Relaxed structures: C2/m TaAs2(20-1) on P21/m Ta2Se3(10-1)

6 cells of TaAs2(20-1) on 4 of Ta2Se3(10-1), with [1-52] along [111]; the film is strained by +1.8% and −4.3% in the plane and +0.8% along its normal. The learned potential PET-MAD placed the film on the substrate, for up to three pairs of terminations. DFT then relaxed up to 6 Å on each side of the interface, with the rest of the substrate held and the rest of the film rigid, and the same atoms of each slab alone.

The interface (72 As, 48 Se and 68 Ta atoms), relaxed in r2SCAN+rVV10:
188
Lattice="3.415 9.912 0 -13.6598 0 0 0 0 38.4" pbc="T T F"
Se -11.094 6.409 7.191
Se -7.679 6.409 7.191
Se -4.265 6.409 7.191
Se -0.85 6.409 7.191
Se -9.386 9.642 7.322
Se -5.971 9.642 7.322
Se -2.556 9.642 7.322
Se 0.859 9.642 7.322
Se -9.386 3.419 7.617
Se -5.971 3.419 7.617
Se -2.556 3.419 7.617
Se 0.859 3.419 7.617
Ta -11.093 1.585 8.139
Ta -7.678 1.585 8.139
Ta -4.263 1.585 8.139
Ta -0.848 1.585 8.139
Ta -7.682 8.292 8.905
Ta -4.267 8.292 8.905
Ta -0.852 8.292 8.905
Ta 2.563 8.292 8.905
Ta -9.389 5.808 9.016
Ta -5.974 5.808 9.016
Ta -2.559 5.808 9.016
Ta 0.856 5.808 9.016
Ta -9.387 2.616 10.155
Ta -5.973 2.616 10.155
Ta -2.558 2.616 10.155
Ta 0.857 2.616 10.155
Se -11.094 0.7 10.482
Se -7.679 0.7 10.482
Se -4.264 0.7 10.482
Se -0.849 0.7 10.482
Se -9.389 7.702 10.691
Se -5.974 7.702 10.691
Se -2.56 7.702 10.691
Se 0.855 7.702 10.691
Se -11.094 4.604 10.791
Se -7.679 4.604 10.791
Se -4.264 4.604 10.791
Se -0.849 4.604 10.791
Se 0.861 2.523 13.008
Se -9.395 2.493 13.146
Se -5.977 2.526 13.07
Se -2.57 2.481 13.143
Se 2.543 9.245 13.253
Se -7.675 9.251 13.282
Se -4.299 9.262 13.266
Se -0.859 9.279 13.267
Se 0.835 6.318 13.473
Se -9.394 6.313 13.606
Se -5.983 6.304 13.566
Se -2.56 6.312 13.585
Ta -11.13 4.449 13.826
Ta -7.698 4.426 13.904
Ta -4.259 4.428 13.881
Ta -0.842 4.426 13.853
Ta -0.623 1.29 14.844
Ta -11.34 1.309 14.865
Ta -7.461 1.278 14.905
Ta -4.514 1.292 14.922
Ta 0.834 8.573 15.032
Ta -2.577 8.658 15.044
Ta -9.405 8.647 15.054
Ta -5.979 8.594 15.076
Ta 0.815 5.492 15.88
Ta -9.302 5.381 16.031
Ta -2.597 5.403 16.009
Ta -5.983 5.516 16.007
Se -7.594 3.532 16.338
Se -11.132 3.598 16.276
Se -4.325 3.567 16.318
Se -0.828 3.569 16.334
Se -9.4 0.698 16.542
Se -2.536 0.661 16.509
Se -11.112 7.351 16.642
Se -4.251 7.405 16.634
Se -7.73 7.414 16.726
Se -0.881 7.397 16.663
Se -12.808 0.545 16.797
Se -5.993 0.518 16.863
As -8.965 4.846 19.047
As -2.791 4.747 19.07
As -5.955 6.271 19.141
As -0.831 1.436 19.294
As -11.696 3.067 19.255
As -3.091 7.972 19.301
As -0.225 9.702 19.267
As -8.567 1.352 19.418
As -5.666 3.045 19.363
As 0.053 6.326 19.377
As -10.806 8.007 19.491
As -7.96 9.653 19.475
Ta -6.103 0.543 20.021
Ta -3.29 2.268 20.118
Ta -0.452 3.89 20.121
Ta -8.391 7.17 20.117
Ta -5.546 8.764 20.122
Ta -11.275 5.512 20.18
Ta -9.757 3.141 21.118
Ta -6.92 4.766 21.11
Ta -4.031 6.367 21.12
Ta -12.605 1.493 21.204
Ta -1.188 8.078 21.176
Ta 1.622 9.769 21.201
As -10.116 0.624 21.733
As -7.269 2.257 21.655
As -9.552 8.885 21.74
As -4.47 3.908 21.757
As -1.583 5.577 21.761
As 1.261 7.257 21.782
As -4.265 0.67 22.022
As -1.416 2.345 22.043
As -9.352 5.619 22.028
As -6.498 7.233 22.024
As -3.655 8.884 22.006
As -12.211 3.972 22.06
As -1.954 0.041 23.896
As -12.764 1.684 23.9
As -9.92 3.343 23.873
As -7.076 4.993 23.875
As -4.223 6.641 23.878
As -1.379 8.299 23.89
As -9.736 0.077 24.121
As -6.89 1.729 24.121
As -4.044 3.381 24.121
As -1.198 5.033 24.121
As 1.647 6.685 24.121
As -9.167 8.337 24.121
Ta -4.423 0.875 24.736
Ta -1.577 2.527 24.736
Ta 1.269 4.179 24.736
Ta -9.545 5.831 24.736
Ta -6.7 7.483 24.736
Ta -3.854 9.135 24.736
Ta -0.051 0.14 25.837
Ta -10.865 1.792 25.837
Ta -8.019 3.444 25.837
Ta -5.173 5.096 25.837
Ta -2.328 6.748 25.837
Ta 0.518 8.4 25.837
As -8.4 0.937 26.454
As -5.555 2.589 26.454
As -2.709 4.241 26.454
As 0.137 5.893 26.454
As -10.677 7.545 26.454
As -7.831 9.197 26.454
As -2.532 0.99 26.69
As 0.314 2.642 26.69
As -10.501 4.294 26.69
As -7.655 5.946 26.69
As -4.809 7.598 26.69
As -1.963 9.25 26.69
As -0.218 0.352 28.52
As -11.032 2.004 28.52
As -8.186 3.656 28.52
As -5.34 5.308 28.52
As -2.495 6.96 28.52
As 0.351 8.612 28.52
As -7.996 0.391 28.805
As -5.15 2.043 28.805
As -2.304 3.695 28.805
As 0.542 5.347 28.805
As -10.272 6.999 28.805
As -7.427 8.651 28.805
Ta -2.698 1.193 29.414
Ta 0.148 2.845 29.414
Ta -10.666 4.497 29.414
Ta -7.82 6.149 29.414
Ta -4.974 7.801 29.414
Ta -2.129 9.453 29.414
Ta -11.991 0.457 30.432
Ta -9.145 2.109 30.432
Ta -6.299 3.761 30.432
Ta -3.453 5.413 30.432
Ta -0.608 7.065 30.432
Ta 2.238 8.717 30.432
As -6.734 1.285 31.141
As -3.889 2.937 31.141
As -1.043 4.589 31.141
As 1.803 6.241 31.141
As -9.011 7.893 31.141
As -6.165 9.545 31.141
As -0.766 1.228 31.387
As -11.58 2.88 31.387
As -8.735 4.532 31.387
As -5.889 6.184 31.387
As -3.043 7.836 31.387
As -0.197 9.488 31.387

The strained slab of C2/m TaAs2(20-1) alone (72 As and 36 Ta atoms), relaxed in r2SCAN+rVV10:
108
Lattice="3.415 9.912 0 -13.6598 0 0 0 0 25.6" pbc="T T F"
As -0.875 1.477 6.722
As -11.689 3.129 6.722
As -8.843 4.781 6.722
As -5.997 6.433 6.722
As -3.152 8.085 6.722
As -0.306 9.737 6.722
As -8.58 1.439 6.88
As -5.734 3.091 6.879
As -2.888 4.743 6.879
As -0.042 6.395 6.879
As -10.856 8.047 6.879
As -8.011 9.699 6.879
Ta -6.16 0.618 7.641
Ta -3.315 2.27 7.641
Ta -0.469 3.922 7.641
Ta -11.283 5.574 7.641
Ta -8.437 7.226 7.641
Ta -5.591 8.878 7.641
Ta -12.636 1.543 8.689
Ta -9.791 3.195 8.689
Ta -6.945 4.847 8.689
Ta -4.099 6.499 8.689
Ta -1.253 8.151 8.689
Ta 1.592 9.803 8.689
As -10.16 0.687 9.242
As -7.314 2.339 9.242
As -4.469 3.991 9.242
As -1.623 5.643 9.242
As 1.223 7.295 9.242
As -9.591 8.947 9.242
As -4.277 0.722 9.56
As -1.432 2.374 9.56
As -12.246 4.026 9.56
As -9.4 5.678 9.56
As -6.554 7.33 9.56
As -3.708 8.982 9.56
As -1.99 0.102 11.405
As -12.804 1.754 11.405
As -9.959 3.405 11.405
As -7.113 5.058 11.405
As -4.267 6.71 11.405
As -1.421 8.361 11.405
As -9.774 0.14 11.644
As -6.929 1.792 11.644
As -4.083 3.444 11.644
As -1.237 5.096 11.644
As 1.609 6.748 11.644
As -9.205 8.4 11.644
Ta -4.462 0.938 12.259
Ta -1.616 2.59 12.259
Ta 1.23 4.242 12.259
Ta -9.584 5.894 12.259
Ta -6.738 7.546 12.259
Ta -3.893 9.198 12.259
Ta -0.09 0.204 13.361
Ta -10.904 1.856 13.361
Ta -8.058 3.508 13.361
Ta -5.212 5.16 13.361
Ta -2.366 6.812 13.361
Ta 0.48 8.464 13.361
As -8.439 1 13.978
As -5.593 2.652 13.978
As -2.748 4.304 13.978
As 0.098 5.956 13.978
As -10.716 7.608 13.978
As -7.87 9.26 13.978
As -2.571 1.054 14.213
As 0.275 2.705 14.213
As -10.539 4.357 14.213
As -7.694 6.01 14.213
As -4.848 7.662 14.213
As -2.002 9.313 14.213
As -0.257 0.415 16.044
As -11.071 2.067 16.044
As -8.225 3.719 16.044
As -5.379 5.371 16.044
As -2.533 7.023 16.044
As 0.313 8.675 16.044
As -8.034 0.455 16.328
As -5.189 2.107 16.328
As -2.343 3.759 16.328
As 0.503 5.411 16.328
As -10.311 7.063 16.328
As -7.465 8.715 16.328
Ta -2.736 1.257 16.937
Ta 0.109 2.909 16.937
Ta -10.705 4.561 16.937
Ta -7.859 6.213 16.937
Ta -5.013 7.865 16.937
Ta -2.167 9.517 16.937
Ta -12.029 0.521 17.955
Ta -9.184 2.173 17.955
Ta -6.338 3.825 17.955
Ta -3.492 5.477 17.955
Ta -0.646 7.129 17.955
Ta 2.2 8.781 17.955
As -6.773 1.349 18.664
As -3.927 3.001 18.664
As -1.081 4.653 18.664
As 1.764 6.305 18.664
As -9.05 7.957 18.664
As -6.204 9.609 18.664
As -0.805 1.291 18.91
As -11.619 2.943 18.91
As -8.773 4.595 18.91
As -5.928 6.247 18.91
As -3.082 7.899 18.91
As -0.236 9.551 18.91
